Relaxed structures from a DFT study of the coherent interface of Rh(111) with Ru(0001)

They can include metastable forms and reference structures, such as a clean host or a free molecule. Learned potentials proposed many of the starting structures, and made any amorphous part.

A slab (Rh47Ru48), relaxed in r2SCAN with the first 12 atoms held:
95
Lattice="8.0618 4.6545 0 -8.0618 4.6545 0 0 0 28.0654" pbc="T T F"
Ru -1.356 2.33 22.066
Ru 1.331 2.33 22.066
Ru 4.018 2.33 22.066
Ru -5.387 4.657 22.066
Ru -2.7 4.657 22.066
Ru -0.013 4.657 22.066
Ru 2.675 4.657 22.066
Ru 5.362 4.657 22.066
Ru 8.049 4.657 22.066
Ru -1.356 6.984 22.066
Ru 1.331 6.984 22.066
Ru 4.018 6.984 22.066
Rh -1.356 2.329 7.059
Rh 1.331 2.33 7.061
Rh 4.018 2.344 7.071
Rh -5.386 4.658 7.059
Rh -2.701 4.658 7.059
Rh -0.025 4.65 7.071
Rh 2.674 4.657 7.059
Rh 5.363 4.657 7.059
Rh -1.356 6.984 7.061
Rh 1.331 6.983 7.059
Rh 4.018 6.984 7.06
Rh 0 9.304 7.071
Rh -0.014 1.555 9.212
Rh 2.674 1.552 9.212
Rh -4.044 3.876 9.21
Rh -1.361 3.878 9.217
Rh 1.333 3.882 9.212
Rh 4.018 3.887 9.217
Rh 6.704 3.882 9.212
Rh -2.699 6.207 9.212
Rh -0.011 6.21 9.212
Rh 2.679 6.211 9.21
Rh 5.357 6.211 9.21
Rh 1.336 8.533 9.217
Rh 1.331 0.772 11.383
Rh -2.718 3.095 11.403
Rh -0.018 3.109 11.383
Rh 2.68 3.109 11.383
Rh 5.356 3.109 11.383
Rh -4.044 5.419 11.385
Rh -1.356 5.426 11.383
Rh 1.343 5.44 11.385
Rh 6.694 5.44 11.385
Rh 4.018 5.453 11.403
Rh 2.693 7.75 11.403
Rh -0.007 7.763 11.383
Rh -1.396 2.329 13.59
Rh 1.331 2.33 13.585
Rh 4.018 2.325 13.588
Rh -5.366 4.623 13.59
Rh -2.721 4.623 13.59
Rh -0.009 4.659 13.588
Rh 2.693 4.692 13.59
Rh 5.343 4.692 13.59
Rh 8.045 4.659 13.588
Rh -1.356 6.984 13.585
Rh 1.371 6.983 13.59
Ru 1.33 0.779 15.74
Ru -2.734 3.086 15.735
Ru -0.011 3.106 15.74
Ru 2.675 3.104 15.74
Ru 5.362 3.104 15.74
Ru -4.044 5.421 15.736
Ru -1.355 5.433 15.74
Ru 1.341 5.439 15.736
Ru 6.696 5.439 15.736
Ru 4.018 5.472 15.735
Ru 2.708 7.741 15.735
Ru -0.014 7.761 15.74
Ru 4.018 2.329 17.849
Ru -0.012 4.657 17.849
Ru 8.048 4.657 17.849
Ru 4.018 6.984 17.847
Ru -1.359 2.33 17.853
Ru 1.331 2.33 17.854
Ru -5.386 4.655 17.853
Ru -2.701 4.655 17.853
Ru 2.676 4.659 17.853
Ru 5.36 4.659 17.853
Ru -1.356 6.984 17.854
Ru 1.334 6.985 17.853
Ru 1.33 0.778 20.003
Ru -2.702 3.104 20
Ru -0.013 3.106 20.003
Ru 2.675 3.105 20.003
Ru 5.361 3.105 20.003
Ru -4.044 5.431 19.991
Ru -1.356 5.432 20.003
Ru 1.332 5.433 19.991
Ru 4.018 5.435 20
Ru 6.704 5.433 19.991
Ru -0.013 7.761 20.003
Ru 2.677 7.759 20

A slab (Rh48Ru48), relaxed in r2SCAN with the first 12 atoms held:
96
Lattice="8.0618 4.6545 0 -8.0618 4.6545 0 0 0 28.0654" pbc="T T F"
Ru -1.349 2.328 22.066
Ru 1.338 2.328 22.066
Ru 4.025 2.328 22.066
Ru -5.38 4.656 22.066
Ru -2.693 4.656 22.066
Ru -0.006 4.656 22.066
Ru 2.681 4.656 22.066
Ru 5.369 4.656 22.066
Ru 8.056 4.656 22.066
Ru -1.349 6.983 22.066
Ru 1.338 6.983 22.066
Ru 4.025 6.983 22.066
Rh 1.338 0.777 7.015
Rh -2.693 3.104 7.015
Rh -0.006 3.104 7.015
Rh 2.681 3.104 7.015
Rh 5.369 3.104 7.015
Rh -4.037 5.431 7.015
Rh -1.349 5.431 7.015
Rh 1.338 5.431 7.015
Rh 4.025 5.431 7.015
Rh 6.712 5.431 7.015
Rh -0.006 7.758 7.015
Rh 2.681 7.758 7.015
Rh -1.349 2.328 9.161
Rh 1.338 2.328 9.161
Rh 4.025 2.328 9.161
Rh -5.38 4.656 9.161
Rh -2.693 4.656 9.161
Rh -0.006 4.656 9.161
Rh 2.681 4.656 9.161
Rh 5.369 4.656 9.161
Rh 8.056 4.656 9.161
Rh -1.349 6.983 9.161
Rh 1.338 6.983 9.161
Rh 4.025 6.983 9.161
Rh -0.006 1.553 11.337
Rh 2.681 1.553 11.337
Rh -4.037 3.88 11.337
Rh -1.349 3.88 11.337
Rh 1.338 3.88 11.337
Rh 4.025 3.88 11.337
Rh 6.712 3.88 11.337
Rh -2.693 6.207 11.337
Rh -0.006 6.207 11.337
Rh 2.681 6.207 11.337
Rh 5.369 6.207 11.337
Rh 1.338 8.534 11.337
Rh -1.349 2.328 13.572
Rh 1.338 2.328 13.572
Rh 4.025 2.328 13.572
Rh -5.38 4.656 13.572
Rh -2.693 4.656 13.572
Rh -0.006 4.656 13.572
Rh 2.681 4.656 13.572
Rh 5.369 4.656 13.572
Rh 8.056 4.656 13.572
Rh -1.349 6.983 13.572
Rh 1.338 6.983 13.572
Rh 4.025 6.983 13.572
Ru 1.338 0.777 15.736
Ru -2.693 3.104 15.736
Ru -0.006 3.104 15.736
Ru 2.681 3.104 15.736
Ru 5.369 3.104 15.736
Ru -4.037 5.431 15.736
Ru -1.349 5.431 15.736
Ru 1.338 5.431 15.736
Ru 4.025 5.431 15.736
Ru 6.712 5.431 15.736
Ru -0.006 7.758 15.736
Ru 2.681 7.758 15.736
Ru -1.349 2.328 17.86
Ru 1.338 2.328 17.86
Ru 4.025 2.328 17.86
Ru -5.38 4.656 17.86
Ru -2.693 4.656 17.86
Ru -0.006 4.656 17.86
Ru 2.681 4.656 17.86
Ru 5.369 4.656 17.86
Ru 8.056 4.656 17.86
Ru -1.349 6.983 17.86
Ru 1.338 6.983 17.86
Ru 4.025 6.983 17.86
Ru 1.338 0.777 20.001
Ru -2.693 3.104 20.001
Ru -0.006 3.104 20.001
Ru 2.681 3.104 20.001
Ru 5.369 3.104 20.001
Ru -4.037 5.431 20.001
Ru -1.349 5.431 20.001
Ru 1.338 5.431 20.001
Ru 4.025 5.431 20.001
Ru 6.712 5.431 20.001
Ru -0.006 7.758 20.001
Ru 2.681 7.758 20.001

A slab (Rh48Ru48), relaxed in r2SCAN with the first 12 atoms held:
96
Lattice="8.0618 4.6545 0 -8.0618 4.6545 0 0 0 28.0654" pbc="T T F"
Ru -1.348 2.327 22.066
Ru 1.339 2.327 22.066
Ru 4.026 2.327 22.066
Ru -5.379 4.655 22.066
Ru -2.692 4.655 22.066
Ru -0.004 4.655 22.066
Ru 2.683 4.655 22.066
Ru 5.37 4.655 22.066
Ru 8.057 4.655 22.066
Ru -1.348 6.982 22.066
Ru 1.339 6.982 22.066
Ru 4.026 6.982 22.066
Rh 1.339 0.776 7.038
Rh -2.692 3.103 7.038
Rh -0.004 3.103 7.038
Rh 2.683 3.103 7.038
Rh 5.37 3.103 7.038
Rh -4.035 5.43 7.038
Rh -1.348 5.43 7.038
Rh 1.339 5.43 7.038
Rh 4.026 5.43 7.038
Rh 6.714 5.43 7.038
Rh -0.004 7.758 7.038
Rh 2.683 7.758 7.038
Rh -1.348 2.327 9.187
Rh 1.339 2.327 9.187
Rh 4.026 2.327 9.187
Rh -5.379 4.655 9.187
Rh -2.692 4.655 9.187
Rh -0.004 4.655 9.187
Rh 2.683 4.655 9.187
Rh 5.37 4.655 9.187
Rh 8.057 4.655 9.187
Rh -1.348 6.982 9.187
Rh 1.339 6.982 9.187
Rh 4.026 6.982 9.187
Rh -0.004 1.552 11.353
Rh 2.683 1.552 11.353
Rh -4.035 3.879 11.353
Rh -1.348 3.879 11.353
Rh 1.339 3.879 11.353
Rh 4.026 3.879 11.353
Rh 6.714 3.879 11.353
Rh -2.692 6.206 11.353
Rh -0.004 6.206 11.353
Rh 2.683 6.206 11.353
Rh 5.37 6.206 11.353
Rh 1.339 8.533 11.353
Rh -1.348 2.327 13.577
Rh 1.339 2.327 13.577
Rh 4.026 2.327 13.577
Rh -5.379 4.655 13.577
Rh -2.692 4.655 13.577
Rh -0.004 4.655 13.577
Rh 2.683 4.655 13.577
Rh 5.37 4.655 13.577
Rh 8.057 4.655 13.577
Rh -1.348 6.982 13.577
Rh 1.339 6.982 13.577
Rh 4.026 6.982 13.577
Ru -0.004 1.552 15.733
Ru 2.683 1.552 15.733
Ru -4.035 3.879 15.733
Ru -1.348 3.879 15.733
Ru 1.339 3.879 15.733
Ru 4.026 3.879 15.733
Ru 6.714 3.879 15.733
Ru -2.692 6.206 15.733
Ru -0.004 6.206 15.733
Ru 2.683 6.206 15.733
Ru 5.37 6.206 15.733
Ru 1.339 8.533 15.733
Ru -1.348 2.327 17.854
Ru 1.339 2.327 17.854
Ru 4.026 2.327 17.854
Ru -5.379 4.655 17.854
Ru -2.692 4.655 17.854
Ru -0.004 4.655 17.854
Ru 2.683 4.655 17.854
Ru 5.37 4.655 17.854
Ru 8.057 4.655 17.854
Ru -1.348 6.982 17.854
Ru 1.339 6.982 17.854
Ru 4.026 6.982 17.854
Ru -0.004 1.552 20
Ru 2.683 1.552 20
Ru -4.035 3.879 20
Ru -1.348 3.879 20
Ru 1.339 3.879 20
Ru 4.026 3.879 20
Ru 6.714 3.879 20
Ru -2.692 6.206 20
Ru -0.004 6.206 20
Ru 2.683 6.206 20
Ru 5.37 6.206 20
Ru 1.339 8.533 20

A slab (Rh49Ru48), relaxed in r2SCAN with the first 12 atoms held:
97
Lattice="8.0618 4.6545 0 -8.0618 4.6545 0 0 0 28.0654" pbc="T T F"
Ru -1.352 2.329 22.066
Ru 1.335 2.329 22.066
Ru 4.022 2.329 22.066
Ru -5.383 4.656 22.066
Ru -2.696 4.656 22.066
Ru -0.008 4.656 22.066
Ru 2.679 4.656 22.066
Ru 5.366 4.656 22.066
Ru 8.053 4.656 22.066
Ru -1.352 6.983 22.066
Ru 1.335 6.983 22.066
Ru 4.022 6.983 22.066
Rh -0.271 4.918 6.094
Rh 5.628 4.918 6.094
Rh 1.426 2.072 6.659
Rh 2.679 4.639 6.714
Rh -4.131 6.726 6.659
Rh -1.274 2.384 6.943
Rh -5.383 4.445 6.897
Rh 1.259 6.876 6.915
Rh 4.099 6.876 6.915
Rh -1.43 7.039 6.943
Rh -2.663 4.62 6.962
Rh -0.041 9.275 6.962
Rh 0.616 3.94 8.114
Rh 4.741 3.94 8.114
Rh -5.383 6.135 8.928
Rh 0.022 1.584 9.123
Rh -6.722 3.889 9.127
Rh -4.044 3.889 9.127
Rh -2.726 6.239 9.123
Rh 0.003 6.201 9.141
Rh 5.355 6.201 9.141
Rh 2.679 6.355 9.054
Rh -1.499 3.907 9.24
Rh -1.206 8.562 9.24
Rh 2.679 3.929 9.362
Rh 1.335 0.793 11.299
Rh -5.383 3.113 11.338
Rh -0.001 3.108 11.309
Rh 5.359 3.108 11.309
Rh -4.039 5.447 11.299
Rh -1.349 5.434 11.324
Rh 1.355 5.402 11.278
Rh 4.003 5.402 11.278
Rh 6.707 5.434 11.324
Rh -2.723 3.077 11.352
Rh 0.019 7.731 11.352
Rh 2.679 3.013 11.54
Rh -0.005 4.647 13.548
Rh 5.363 4.647 13.548
Rh -1.354 2.317 13.56
Rh 1.31 2.306 13.601
Rh -5.383 4.647 13.56
Rh -2.696 4.64 13.564
Rh 2.679 4.641 13.59
Rh -4.014 6.96 13.601
Rh -1.35 6.971 13.56
Rh 1.343 6.969 13.564
Rh 4.014 6.969 13.564
Rh -0.008 9.294 13.564
Ru -0.016 1.538 15.747
Ru -4.04 3.869 15.727
Ru -1.349 3.874 15.729
Ru 1.329 3.873 15.739
Ru 4.028 3.873 15.739
Ru 6.707 3.874 15.729
Ru -5.383 6.198 15.743
Ru -2.688 6.193 15.747
Ru -0.01 6.2 15.724
Ru 2.679 6.201 15.741
Ru 5.368 6.2 15.724
Ru 1.336 8.524 15.727
Ru -1.355 2.325 17.857
Ru 1.333 2.324 17.859
Ru 4.024 2.324 17.859
Ru -5.383 4.65 17.857
Ru -2.695 4.648 17.857
Ru -0.009 4.651 17.857
Ru 2.679 4.651 17.858
Ru 5.367 4.651 17.857
Ru -1.349 6.979 17.857
Ru 1.335 6.978 17.857
Ru 4.023 6.978 17.857
Ru -0.009 9.302 17.857
Ru -0.009 1.55 20
Ru 2.679 1.55 19.999
Ru -4.039 3.877 20.001
Ru -1.352 3.878 20.002
Ru 1.336 3.878 20
Ru 4.022 3.878 20
Ru 6.71 3.878 20.002
Ru -2.695 6.204 20
Ru -0.009 6.205 20.001
Ru 2.679 6.205 19.999
Ru 5.366 6.205 20.001
Ru 1.335 8.531 20.001

A slab (Rh48Ru48), relaxed in r2SCAN with the first 12 atoms held:
96
Lattice="8.0618 4.6545 0 -8.0618 4.6545 0 0 0 28.0654" pbc="T T F"
Ru -1.349 2.329 22.066
Ru 1.339 2.329 22.066
Ru 4.026 2.329 22.066
Ru -5.379 4.656 22.066
Ru -2.692 4.656 22.066
Ru -0.005 4.656 22.066
Ru 2.682 4.656 22.066
Ru 5.37 4.656 22.066
Ru 8.057 4.656 22.066
Ru -1.349 6.983 22.066
Ru 1.339 6.983 22.066
Ru 4.026 6.983 22.066
Rh -1.349 2.329 7.009
Rh 1.339 2.329 7.009
Rh 4.026 2.329 7.009
Rh -5.379 4.656 7.009
Rh -2.692 4.656 7.009
Rh -0.005 4.656 7.009
Rh 2.682 4.656 7.009
Rh 5.37 4.656 7.009
Rh 8.057 4.656 7.009
Rh -1.349 6.983 7.009
Rh 1.339 6.983 7.009
Rh 4.026 6.983 7.009
Rh -0.005 1.553 9.161
Rh 2.682 1.553 9.161
Rh -4.036 3.88 9.161
Rh -1.349 3.88 9.161
Rh 1.339 3.88 9.161
Rh 4.026 3.88 9.161
Rh 6.713 3.88 9.161
Rh -2.692 6.207 9.161
Rh -0.005 6.207 9.161
Rh 2.682 6.207 9.161
Rh 5.37 6.207 9.161
Rh 1.339 8.535 9.161
Rh 1.339 0.777 11.334
Rh -2.692 3.104 11.334
Rh -0.005 3.104 11.334
Rh 2.682 3.104 11.334
Rh 5.37 3.104 11.334
Rh -4.036 5.432 11.334
Rh -1.349 5.432 11.334
Rh 1.339 5.432 11.334
Rh 4.026 5.432 11.334
Rh 6.713 5.432 11.334
Rh -0.005 7.759 11.334
Rh 2.682 7.759 11.334
Rh -1.349 2.329 13.567
Rh 1.339 2.329 13.567
Rh 4.026 2.329 13.567
Rh -5.379 4.656 13.567
Rh -2.692 4.656 13.567
Rh -0.005 4.656 13.567
Rh 2.682 4.656 13.567
Rh 5.37 4.656 13.567
Rh 8.057 4.656 13.567
Rh -1.349 6.983 13.567
Rh 1.339 6.983 13.567
Rh 4.026 6.983 13.567
Ru -0.005 1.553 15.735
Ru 2.682 1.553 15.735
Ru -4.036 3.88 15.735
Ru -1.349 3.88 15.735
Ru 1.339 3.88 15.735
Ru 4.026 3.88 15.735
Ru 6.713 3.88 15.735
Ru -2.692 6.207 15.735
Ru -0.005 6.207 15.735
Ru 2.682 6.207 15.735
Ru 5.37 6.207 15.735
Ru 1.339 8.535 15.735
Ru -1.349 2.329 17.857
Ru 1.339 2.329 17.857
Ru 4.026 2.329 17.857
Ru -5.379 4.656 17.857
Ru -2.692 4.656 17.857
Ru -0.005 4.656 17.857
Ru 2.682 4.656 17.857
Ru 5.37 4.656 17.857
Ru 8.057 4.656 17.857
Ru -1.349 6.983 17.857
Ru 1.339 6.983 17.857
Ru 4.026 6.983 17.857
Ru -0.005 1.553 20
Ru 2.682 1.553 20
Ru -4.036 3.88 20
Ru -1.349 3.88 20
Ru 1.339 3.88 20
Ru 4.026 3.88 20
Ru 6.713 3.88 20
Ru -2.692 6.207 20
Ru -0.005 6.207 20
Ru 2.682 6.207 20
Ru 5.37 6.207 20
Ru 1.339 8.535 20

A slab (Rh48Ru48), relaxed in r2SCAN with the first 12 atoms held:
96
Lattice="8.0618 4.6545 0 -8.0618 4.6545 0 0 0 28.0654" pbc="T T F"
Ru -1.35 2.328 22.066
Ru 1.337 2.328 22.066
Ru 4.025 2.328 22.066
Ru -5.381 4.656 22.066
Ru -2.694 4.656 22.066
Ru -0.006 4.656 22.066
Ru 2.681 4.656 22.066
Ru 5.368 4.656 22.066
Ru 8.056 4.656 22.066
Ru -1.35 6.983 22.066
Ru 1.337 6.983 22.066
Ru 4.025 6.983 22.066
Rh -1.35 2.328 7.018
Rh 1.337 2.328 7.018
Rh 4.025 2.328 7.018
Rh -5.381 4.656 7.018
Rh -2.694 4.656 7.018
Rh -0.006 4.656 7.018
Rh 2.681 4.656 7.018
Rh 5.368 4.656 7.018
Rh 8.056 4.656 7.018
Rh -1.35 6.983 7.018
Rh 1.337 6.983 7.018
Rh 4.025 6.983 7.018
Rh -0.006 1.553 9.169
Rh 2.681 1.553 9.169
Rh -4.037 3.88 9.169
Rh -1.35 3.88 9.169
Rh 1.337 3.88 9.169
Rh 4.025 3.88 9.169
Rh 6.712 3.88 9.169
Rh -2.694 6.207 9.169
Rh -0.006 6.207 9.169
Rh 2.681 6.207 9.169
Rh 5.368 6.207 9.169
Rh 1.337 8.534 9.169
Rh 1.337 0.777 11.343
Rh -2.694 3.104 11.343
Rh -0.006 3.104 11.343
Rh 2.681 3.104 11.343
Rh 5.368 3.104 11.343
Rh -4.037 5.431 11.343
Rh -1.35 5.431 11.343
Rh 1.337 5.431 11.343
Rh 4.025 5.431 11.343
Rh 6.712 5.431 11.343
Rh -0.006 7.759 11.343
Rh 2.681 7.759 11.343
Rh -1.35 2.328 13.566
Rh 1.337 2.328 13.566
Rh 4.025 2.328 13.566
Rh -5.381 4.656 13.566
Rh -2.694 4.656 13.566
Rh -0.006 4.656 13.566
Rh 2.681 4.656 13.566
Rh 5.368 4.656 13.566
Rh 8.056 4.656 13.566
Rh -1.35 6.983 13.566
Rh 1.337 6.983 13.566
Rh 4.025 6.983 13.566
Ru 1.337 0.777 15.736
Ru -2.694 3.104 15.736
Ru -0.006 3.104 15.736
Ru 2.681 3.104 15.736
Ru 5.368 3.104 15.736
Ru -4.037 5.431 15.736
Ru -1.35 5.431 15.736
Ru 1.337 5.431 15.736
Ru 4.025 5.431 15.736
Ru 6.712 5.431 15.736
Ru -0.006 7.759 15.736
Ru 2.681 7.759 15.736
Ru -1.35 2.328 17.852
Ru 1.337 2.328 17.852
Ru 4.025 2.328 17.852
Ru -5.381 4.656 17.852
Ru -2.694 4.656 17.852
Ru -0.006 4.656 17.852
Ru 2.681 4.656 17.852
Ru 5.368 4.656 17.852
Ru 8.056 4.656 17.852
Ru -1.35 6.983 17.852
Ru 1.337 6.983 17.852
Ru 4.025 6.983 17.852
Ru 1.337 0.777 19.998
Ru -2.694 3.104 19.998
Ru -0.006 3.104 19.998
Ru 2.681 3.104 19.998
Ru 5.368 3.104 19.998
Ru -4.037 5.431 19.998
Ru -1.35 5.431 19.998
Ru 1.337 5.431 19.998
Ru 4.025 5.431 19.998
Ru 6.712 5.431 19.998
Ru -0.006 7.759 19.998
Ru 2.681 7.759 19.998

A periodic cell (Rh84Ru48), relaxed in r2SCAN with the first 24 atoms held:
132
Lattice="8.0618 4.6545 0 -8.0618 4.6545 0 1.3436 -0.7757 23.9322" pbc="T T T"
Rh -1.353 2.331 1.063
Rh 1.334 2.331 1.063
Rh 4.022 2.331 1.063
Rh -5.384 4.659 1.063
Rh -2.696 4.659 1.063
Rh -0.009 4.659 1.063
Rh 2.678 4.659 1.063
Rh 5.365 4.659 1.063
Rh 8.053 4.659 1.063
Rh -1.353 6.986 1.063
Rh 1.334 6.986 1.063
Rh 4.022 6.986 1.063
Ru -1.353 2.331 22.831
Ru 1.334 2.331 22.831
Ru 4.022 2.331 22.831
Ru -5.384 4.659 22.831
Ru -2.696 4.659 22.831
Ru -0.009 4.659 22.831
Ru 2.678 4.659 22.831
Ru 5.365 4.659 22.831
Ru 8.053 4.659 22.831
Ru -1.353 6.986 22.831
Ru 1.334 6.986 22.831
Ru 4.022 6.986 22.831
Rh -0.009 1.556 3.295
Rh 2.678 1.556 3.295
Rh -4.04 3.883 3.295
Rh -1.353 3.883 3.295
Rh 1.334 3.883 3.295
Rh 4.022 3.883 3.295
Rh 6.709 3.883 3.295
Rh -2.696 6.21 3.295
Rh -0.009 6.21 3.295
Rh 2.678 6.21 3.295
Rh 5.365 6.21 3.295
Rh 1.334 8.537 3.295
Rh 1.334 0.78 5.486
Rh -2.696 3.107 5.486
Rh -0.009 3.107 5.486
Rh 2.678 3.107 5.486
Rh 5.365 3.107 5.486
Rh -4.04 5.434 5.486
Rh -1.353 5.434 5.486
Rh 1.334 5.434 5.486
Rh 4.022 5.434 5.486
Rh 6.709 5.434 5.486
Rh -0.009 7.762 5.486
Rh 2.678 7.762 5.486
Rh -1.353 2.331 7.68
Rh 1.334 2.331 7.68
Rh 4.022 2.331 7.68
Rh -5.384 4.659 7.68
Rh -2.696 4.659 7.68
Rh -0.009 4.659 7.68
Rh 2.678 4.659 7.68
Rh 5.365 4.659 7.68
Rh 8.053 4.659 7.68
Rh -1.353 6.986 7.68
Rh 1.334 6.986 7.68
Rh 4.022 6.986 7.68
Rh -0.009 1.556 9.874
Rh 2.678 1.556 9.874
Rh -4.04 3.883 9.874
Rh -1.353 3.883 9.874
Rh 1.334 3.883 9.874
Rh 4.022 3.883 9.874
Rh 6.709 3.883 9.874
Rh -2.696 6.21 9.874
Rh -0.009 6.21 9.874
Rh 2.678 6.21 9.874
Rh 5.365 6.21 9.874
Rh 1.334 8.537 9.874
Rh 1.334 0.78 12.065
Rh -2.696 3.107 12.065
Rh -0.009 3.107 12.065
Rh 2.678 3.107 12.065
Rh 5.365 3.107 12.065
Rh -4.04 5.434 12.065
Rh -1.353 5.434 12.065
Rh 1.334 5.434 12.065
Rh 4.022 5.434 12.065
Rh 6.709 5.434 12.065
Rh -0.009 7.762 12.065
Rh 2.678 7.762 12.065
Rh -1.353 2.331 14.297
Rh 1.334 2.331 14.297
Rh 4.022 2.331 14.297
Rh -5.384 4.659 14.297
Rh -2.696 4.659 14.297
Rh -0.009 4.659 14.297
Rh 2.678 4.659 14.297
Rh 5.365 4.659 14.297
Rh 8.053 4.659 14.297
Rh -1.353 6.986 14.297
Rh 1.334 6.986 14.297
Rh 4.022 6.986 14.297
Ru -0.009 1.556 16.462
Ru 2.678 1.556 16.462
Ru -4.04 3.883 16.462
Ru -1.353 3.883 16.462
Ru 1.334 3.883 16.462
Ru 4.022 3.883 16.462
Ru 6.709 3.883 16.462
Ru -2.696 6.21 16.462
Ru -0.009 6.21 16.462
Ru 2.678 6.21 16.462
Ru 5.365 6.21 16.462
Ru 1.334 8.537 16.462
Ru -1.353 2.331 18.577
Ru 1.334 2.331 18.577
Ru 4.022 2.331 18.577
Ru -5.384 4.659 18.577
Ru -2.696 4.659 18.577
Ru -0.009 4.659 18.577
Ru 2.678 4.659 18.577
Ru 5.365 4.659 18.577
Ru 8.053 4.659 18.577
Ru -1.353 6.986 18.577
Ru 1.334 6.986 18.577
Ru 4.022 6.986 18.577
Ru -0.009 1.556 20.716
Ru 2.678 1.556 20.716
Ru -4.04 3.883 20.716
Ru -1.353 3.883 20.716
Ru 1.334 3.883 20.716
Ru 4.022 3.883 20.716
Ru 6.709 3.883 20.716
Ru -2.696 6.21 20.716
Ru -0.009 6.21 20.716
Ru 2.678 6.21 20.716
Ru 5.365 6.21 20.716
Ru 1.334 8.537 20.716

A periodic cell (Rh83Ru48), relaxed in r2SCAN with the first 24 atoms held:
131
Lattice="8.0618 4.6545 0 -8.0618 4.6545 0 1.3436 -0.7757 23.9322" pbc="T T T"
Rh -0.009 0.006 1.063
Rh -4.04 2.333 1.063
Rh -1.353 2.333 1.063
Rh 1.334 2.333 1.063
Rh 4.022 2.333 1.063
Rh -5.384 4.66 1.063
Rh -2.696 4.66 1.063
Rh -0.009 4.66 1.063
Rh 2.678 4.66 1.063
Rh 5.365 4.66 1.063
Rh -1.353 6.987 1.063
Rh 1.334 6.987 1.063
Ru -0.009 0.006 22.831
Ru -4.04 2.333 22.831
Ru -1.353 2.333 22.831
Ru 1.334 2.333 22.831
Ru 4.022 2.333 22.831
Ru -5.384 4.66 22.831
Ru -2.696 4.66 22.831
Ru -0.009 4.66 22.831
Ru 2.678 4.66 22.831
Ru 5.365 4.66 22.831
Ru -1.353 6.987 22.831
Ru 1.334 6.987 22.831
Rh -2.698 1.558 3.299
Rh -0.012 1.558 3.3
Rh 2.676 1.56 3.3
Rh -6.729 3.886 3.299
Rh -4.043 3.886 3.3
Rh -1.356 3.886 3.3
Rh 1.332 3.886 3.3
Rh 4.019 3.886 3.3
Rh 6.707 3.886 3.3
Rh -2.699 6.213 3.3
Rh -0.013 6.212 3.3
Rh 2.675 6.214 3.3
Rh -1.346 0.778 5.502
Rh 1.337 0.781 5.491
Rh -5.382 3.108 5.496
Rh -2.695 3.106 5.491
Rh -0.008 3.108 5.492
Rh 2.68 3.113 5.502
Rh 5.366 3.108 5.492
Rh -4.04 5.436 5.491
Rh -1.356 5.432 5.502
Rh 1.334 5.435 5.491
Rh 4.025 5.435 5.491
Rh -0.008 7.761 5.491
Rh -0.005 0.003 7.692
Rh -4.042 2.334 7.691
Rh -1.355 2.335 7.691
Rh 1.336 2.328 7.691
Rh 4.024 2.328 7.691
Rh -5.382 4.656 7.691
Rh -2.699 4.657 7.692
Rh -0.004 4.661 7.691
Rh 2.68 4.663 7.692
Rh 5.363 4.661 7.691
Rh -1.348 6.989 7.691
Rh 1.339 6.988 7.691
Rh 2.679 1.544 9.891
Rh -2.705 1.562 9.89
Rh -0.01 1.552 9.884
Rh -6.706 3.872 9.906
Rh -4.059 3.871 9.908
Rh -1.354 3.888 9.883
Rh 1.341 3.884 9.884
Rh 4.018 3.883 9.883
Rh 6.713 3.888 9.884
Rh -2.693 6.206 9.884
Rh 0.003 6.217 9.891
Rh 2.68 6.234 9.908
Rh 1.362 0.742 12.065
Rh -1.347 0.778 12.068
Rh -2.732 3.105 12.065
Rh -0.003 3.105 12.069
Rh 2.684 3.106 12.068
Rh 5.371 3.105 12.069
Rh -4.057 5.396 12.065
Rh -1.348 5.432 12.068
Rh 1.361 5.47 12.065
Rh 4.007 5.469 12.065
Rh 0.039 7.759 12.065
Rh 0.002 -0.001 14.285
Rh -4.044 2.335 14.272
Rh -1.352 2.328 14.292
Rh 1.34 2.334 14.292
Rh 4.019 2.334 14.292
Rh -5.383 4.654 14.274
Rh -2.706 4.654 14.285
Rh -0.012 4.662 14.292
Rh 2.679 4.671 14.285
Rh 5.37 4.662 14.292
Rh -1.351 6.982 14.292
Rh 1.34 6.989 14.274
Ru 2.683 1.541 16.445
Ru -2.704 1.561 16.445
Ru 0.007 6.216 16.445
Ru -0.005 1.552 16.456
Ru -6.72 3.88 16.461
Ru -4.037 3.881 16.461
Ru -1.35 3.883 16.456
Ru 1.341 3.883 16.456
Ru 4.025 3.883 16.456
Ru 6.715 3.883 16.456
Ru -2.692 6.207 16.456
Ru 2.683 6.211 16.461
Ru -0.005 0.004 18.57
Ru -4.039 2.332 18.576
Ru -1.351 2.331 18.567
Ru 1.337 2.332 18.568
Ru 4.022 2.332 18.568
Ru -5.382 4.658 18.575
Ru -2.696 4.658 18.57
Ru -0.008 4.66 18.568
Ru 2.68 4.661 18.57
Ru 5.368 4.66 18.567
Ru -1.351 6.985 18.568
Ru 1.337 6.987 18.575
Ru -2.693 1.555 20.712
Ru -0.007 1.556 20.712
Ru 2.681 1.556 20.712
Ru -6.725 3.883 20.714
Ru -4.036 3.884 20.713
Ru -1.349 3.883 20.712
Ru 1.338 3.882 20.712
Ru 4.025 3.882 20.712
Ru 6.712 3.883 20.712
Ru -2.693 6.21 20.712
Ru -0.006 6.21 20.712
Ru 2.681 6.208 20.713
